Relaxed structures from a DFT study of these cases:
- Hf in place of one Si atom in the top plane of the Si-terminated PtSi(011) surface; axes b < a < c
- Hf in place of one Si atom 1.9 Å below the Si-terminated PtSi(011) surface; axes b < a < c
- Hf in place of one Si atom 3.1 Å below the Si-terminated PtSi(011) surface; axes b < a < c
- Hf in place of one Si atom 5.1 Å below the Si-terminated PtSi(011) surface; axes b < a < c

They can include metastable forms, forms that only their symmetry keeps from distorting, and reference structures, such as a clean host or a free molecule. Many lattices were held, and may come from another functional. Learned potentials proposed many of the starting structures, and made any amorphous part.

A slab (1 Hf, 32 Pt and 31 Si atoms), relaxed in rev-vdW-DF2 with the first 20 atoms held:
64
Lattice="8.9815 0 0 -1.863 8.7861 0 0 0 24.9" pbc="T T F"
Si 0.197 2.176 5.5
Si 5.962 3.749 5.5
Si 3.756 6.569 5.5
Si 0.54 8.143 5.5
Pt 2.426 1.629 6.359
Pt 6.959 1.682 6.359
Pt 5.985 6.022 6.359
Pt 1.537 6.075 6.359
Pt -0.69 4.241 6.709
Pt 3.758 4.189 6.709
Pt -1.664 8.582 6.709
Pt 2.869 8.634 6.709
Si 4.755 2.121 7.567
Si 1.539 3.695 7.567
Si -0.667 6.514 7.567
Si 5.098 8.088 7.567
Si 1.659 0.991 8.597
Si 7.425 2.565 8.597
Si 5.218 5.384 8.597
Si 2.002 6.958 8.597
Pt 3.859 0.463 9.518
Pt 8.392 0.518 9.499
Pt 2.973 4.907 9.499
Pt 7.421 4.854 9.51
Pt 5.189 3.042 9.8
Pt 0.732 3.072 9.807
Pt -0.237 7.435 9.8
Pt 4.286 7.465 9.805
Si 6.166 0.953 10.642
Si 2.973 2.553 10.644
Si 0.748 5.351 10.632
Si 6.527 6.943 10.643
Si -0.144 1.427 11.722
Si 6.615 4.224 11.73
Si 3.418 5.82 11.725
Si 1.207 8.629 11.738
Pt -0.126 3.705 12.598
Pt 4.377 3.756 12.62
Pt 3.429 8.088 12.627
Pt -1.029 8.155 12.624
Pt 2.164 1.911 12.844
Pt 6.631 1.882 12.835
Pt 1.213 6.29 12.822
Pt 5.722 6.285 12.841
Si 2.105 4.178 13.744
Si -0.999 5.836 13.722
Si 5.685 8.555 13.705
Si 4.415 1.444 13.754
Si 1.215 0.355 14.898
Si 7.985 3.161 14.897
Si 4.74 4.727 14.924
Si 2.566 7.549 14.936
Pt 5.693 2.619 15.617
Pt 1.271 2.672 15.649
Pt 0.265 6.996 15.642
Pt 4.877 7.067 15.632
Pt 7.914 0.851 15.79
Pt 2.501 5.243 15.83
Pt 7.009 5.234 15.811
Pt 3.473 0.842 15.86
Si 5.732 0.317 16.833
Si 3.505 3.148 16.796
Si 0.248 4.722 16.82
Hf 7.104 7.59 17.053

A slab (1 Hf, 32 Pt and 31 Si atoms), relaxed in rev-vdW-DF2 with the first 20 atoms held:
64
Lattice="8.9815 0 0 -1.863 8.7861 0 0 0 24.9" pbc="T T F"
Si 0.197 2.176 5.5
Si 5.962 3.749 5.5
Si 3.756 6.569 5.5
Si 0.54 8.143 5.5
Pt 2.426 1.629 6.359
Pt 6.959 1.682 6.359
Pt 5.985 6.022 6.359
Pt 1.537 6.075 6.359
Pt -0.69 4.241 6.709
Pt 3.758 4.189 6.709
Pt -1.664 8.582 6.709
Pt 2.869 8.634 6.709
Si 4.755 2.121 7.567
Si 1.539 3.695 7.567
Si -0.667 6.514 7.567
Si 5.098 8.088 7.567
Si 1.659 0.991 8.597
Si 7.425 2.565 8.597
Si 5.218 5.384 8.597
Si 2.002 6.958 8.597
Pt 8.391 0.528 9.509
Pt 7.425 4.85 9.539
Pt 2.975 4.927 9.531
Pt 3.862 0.476 9.552
Pt -0.212 7.426 9.735
Pt 0.734 3.089 9.826
Pt 5.193 3.05 9.795
Pt 4.276 7.475 9.792
Si 6.144 0.947 10.647
Si 2.982 2.575 10.647
Si 6.503 6.913 10.593
Si 0.759 5.378 10.688
Si -0.164 1.493 11.727
Si 6.61 4.233 11.757
Si 3.376 5.866 11.776
Si 1.206 8.68 11.78
Pt -1.109 8.142 12.35
Pt -0.109 3.749 12.646
Pt 4.365 3.78 12.645
Pt 3.417 8.136 12.729
Pt 6.589 1.894 12.795
Pt 5.675 6.303 12.83
Pt 2.146 1.964 12.862
Pt 1.176 6.397 12.948
Si -1.055 5.817 13.689
Si 5.738 8.603 13.696
Si 2.139 4.233 13.812
Si 4.379 1.489 13.857
Hf -0.347 8.776 14.818
Si 8.132 3.128 14.95
Si 4.884 4.749 14.929
Si 2.491 7.505 15.112
Pt 5.878 2.639 15.626
Pt 1.409 2.621 15.668
Pt 4.898 7.078 15.659
Pt 8.109 0.776 15.813
Pt 2.653 5.222 15.913
Pt 7.167 5.279 15.859
Pt 3.657 0.909 16.089
Pt 0.439 6.935 16.495
Si 5.895 0.348 16.769
Si 3.643 3.189 16.883
Si 0.418 4.539 16.857
Si 7.085 7.523 16.909

A slab (1 Hf, 32 Pt and 31 Si atoms), relaxed in rev-vdW-DF2 with the first 20 atoms held:
64
Lattice="8.9815 0 0 -1.863 8.7861 0 0 0 24.9" pbc="T T F"
Si 0.197 2.176 5.5
Si 5.962 3.749 5.5
Si 3.756 6.569 5.5
Si 0.54 8.143 5.5
Pt 2.426 1.629 6.359
Pt 6.959 1.682 6.359
Pt 5.985 6.022 6.359
Pt 1.537 6.075 6.359
Pt -0.69 4.241 6.709
Pt 3.758 4.189 6.709
Pt -1.664 8.582 6.709
Pt 2.869 8.634 6.709
Si 4.755 2.121 7.567
Si 1.539 3.695 7.567
Si -0.667 6.514 7.567
Si 5.098 8.088 7.567
Si 1.659 0.991 8.597
Si 7.425 2.565 8.597
Si 5.218 5.384 8.597
Si 2.002 6.958 8.597
Pt 3.878 0.472 9.485
Pt 8.376 0.527 9.511
Pt 2.982 4.919 9.486
Pt 7.422 4.851 9.58
Pt -0.221 7.433 9.742
Pt 5.226 3.047 9.798
Pt 0.71 3.059 9.841
Pt 4.294 7.488 9.819
Si 3.001 2.583 10.546
Si 0.728 5.341 10.61
Si 6.148 0.956 10.728
Si 6.533 6.96 10.65
Si 3.366 5.849 11.728
Si 1.184 8.679 11.715
Si -0.202 1.427 11.764
Si 6.633 4.177 11.806
Pt -1.032 8.125 12.476
Pt 4.375 3.784 12.584
Pt 2.139 1.996 12.716
Pt 3.339 8.132 12.688
Pt 1.133 6.281 12.769
Pt 5.659 6.306 12.803
Pt -0.222 3.601 12.933
Pt 6.559 1.818 12.968
Si 2.055 4.204 13.723
Si -1.08 5.875 13.724
Si 4.261 1.485 13.828
Si 5.699 8.496 13.899
Hf 0.782 1.049 14.867
Si 4.622 4.724 14.86
Si 2.305 7.624 14.924
Si 7.882 3.257 15.251
Pt 4.529 7.049 15.537
Pt 0.032 7.238 15.518
Pt 5.56 2.684 15.686
Pt 2.359 5.249 15.817
Pt 6.839 5.407 15.826
Pt 3.3 0.907 15.959
Si 6.635 7.922 16.278
Si 5.675 0.296 16.731
Pt 1.075 2.973 16.671
Pt 7.784 1.38 16.807
Si 3.426 3.216 16.782
Si 0.069 5.139 16.816

A slab (1 Hf, 32 Pt and 31 Si atoms), relaxed in rev-vdW-DF2 with the first 20 atoms held:
64
Lattice="8.9815 0 0 -1.863 8.7861 0 0 0 24.9" pbc="T T F"
Si 0.197 2.176 5.5
Si 5.962 3.749 5.5
Si 3.756 6.569 5.5
Si 0.54 8.143 5.5
Pt 2.426 1.629 6.359
Pt 6.959 1.682 6.359
Pt 5.985 6.022 6.359
Pt 1.537 6.075 6.359
Pt -0.69 4.241 6.709
Pt 3.758 4.189 6.709
Pt -1.664 8.582 6.709
Pt 2.869 8.634 6.709
Si 4.755 2.121 7.567
Si 1.539 3.695 7.567
Si -0.667 6.514 7.567
Si 5.098 8.088 7.567
Si 1.659 0.991 8.597
Si 7.425 2.565 8.597
Si 5.218 5.384 8.597
Si 2.002 6.958 8.597
Pt 3.873 0.464 9.48
Pt 8.38 0.505 9.494
Pt 2.988 4.921 9.519
Pt 7.428 4.867 9.515
Pt 0.726 3.071 9.787
Pt 5.214 3.059 9.803
Pt -0.223 7.434 9.812
Pt 4.277 7.48 9.82
Si 3.001 2.568 10.562
Si 0.759 5.347 10.636
Si 6.532 6.956 10.632
Si 6.123 0.951 10.681
Si -0.208 1.367 11.725
Si 6.619 4.251 11.744
Si 1.22 8.656 11.739
Si 3.432 5.848 11.753
Pt 2.026 1.952 12.605
Pt -0.174 3.716 12.595
Pt 4.431 3.763 12.623
Pt -0.992 8.108 12.647
Pt 3.382 8.124 12.749
Pt 1.231 6.23 12.818
Pt 5.712 6.348 12.798
Pt 6.632 1.875 12.856
Si 2.158 4.125 13.702
Si -1.02 5.81 13.707
Si 5.675 8.556 13.769
Hf 4.181 1.489 14.097
Si 8.058 2.995 14.912
Si 1.242 0.167 14.969
Si 4.857 4.519 14.972
Si 2.618 7.414 15.071
Pt 1.41 2.497 15.52
Pt 0.338 6.816 15.641
Pt 4.901 6.894 15.688
Pt 2.604 5.07 15.849
Pt 7.1 5.103 15.797
Pt 8.014 0.691 15.889
Pt 5.866 2.458 15.905
Pt 3.38 0.54 16.321
Si 0.364 4.534 16.756
Si 7.123 7.371 16.812
Si 5.781 0.166 16.904
Si 3.564 2.981 16.906

A slab (1 Hf, 32 Pt and 31 Si atoms), relaxed in rev-vdW-DF2 with the first 20 atoms held:
64
Lattice="8.9815 0 0 -1.863 8.7861 0 0 0 24.9" pbc="T T F"
Si 0.197 2.176 5.5
Si 5.962 3.749 5.5
Si 3.756 6.569 5.5
Si 0.54 8.143 5.5
Pt 2.426 1.629 6.359
Pt 6.959 1.682 6.359
Pt 5.985 6.022 6.359
Pt 1.537 6.075 6.359
Pt -0.69 4.241 6.709
Pt 3.758 4.189 6.709
Pt -1.664 8.582 6.709
Pt 2.869 8.634 6.709
Si 4.755 2.121 7.567
Si 1.539 3.695 7.567
Si -0.667 6.514 7.567
Si 5.098 8.088 7.567
Si 1.659 0.991 8.597
Si 7.425 2.565 8.597
Si 5.218 5.384 8.597
Si 2.002 6.958 8.597
Pt 3.874 0.534 9.304
Pt 8.396 0.491 9.521
Pt 7.421 4.853 9.535
Pt 2.986 4.913 9.574
Pt 0.743 3.094 9.79
Pt 5.205 3.054 9.828
Pt -0.254 7.428 9.805
Pt 4.231 7.47 9.866
Si 6.219 0.976 10.616
Si 2.967 2.522 10.657
Si 0.748 5.363 10.696
Si 6.514 6.905 10.679
Hf 1.578 8.467 11.697
Si -0.058 1.309 11.762
Si 6.687 4.114 11.768
Si 3.474 5.778 11.838
Pt -0.933 8.024 12.645
Pt -0.079 3.546 12.685
Pt 4.442 3.673 12.696
Pt 6.657 1.759 12.841
Pt 2.251 1.761 12.877
Pt 1.23 6.086 12.945
Pt 5.824 6.165 12.876
Pt 3.59 7.85 13.19
Si 2.19 4.012 13.824
Si -0.964 5.7 13.799
Si 5.863 8.489 13.793
Si 4.48 1.317 13.903
Si 1.331 0.168 14.966
Si 8.05 2.982 14.958
Si 4.822 4.576 15
Si 2.586 7.365 15.296
Pt 5.785 2.445 15.709
Pt 1.345 2.497 15.698
Pt 4.948 6.918 15.688
Pt 0.318 6.808 15.781
Pt 8.054 0.695 15.909
Pt 7.084 5.073 15.888
Pt 3.514 0.71 16.029
Pt 2.57 5.034 15.952
Si 5.843 0.199 16.902
Si 3.579 3 16.926
Si 0.321 4.483 16.852
Si 7.121 7.388 16.883
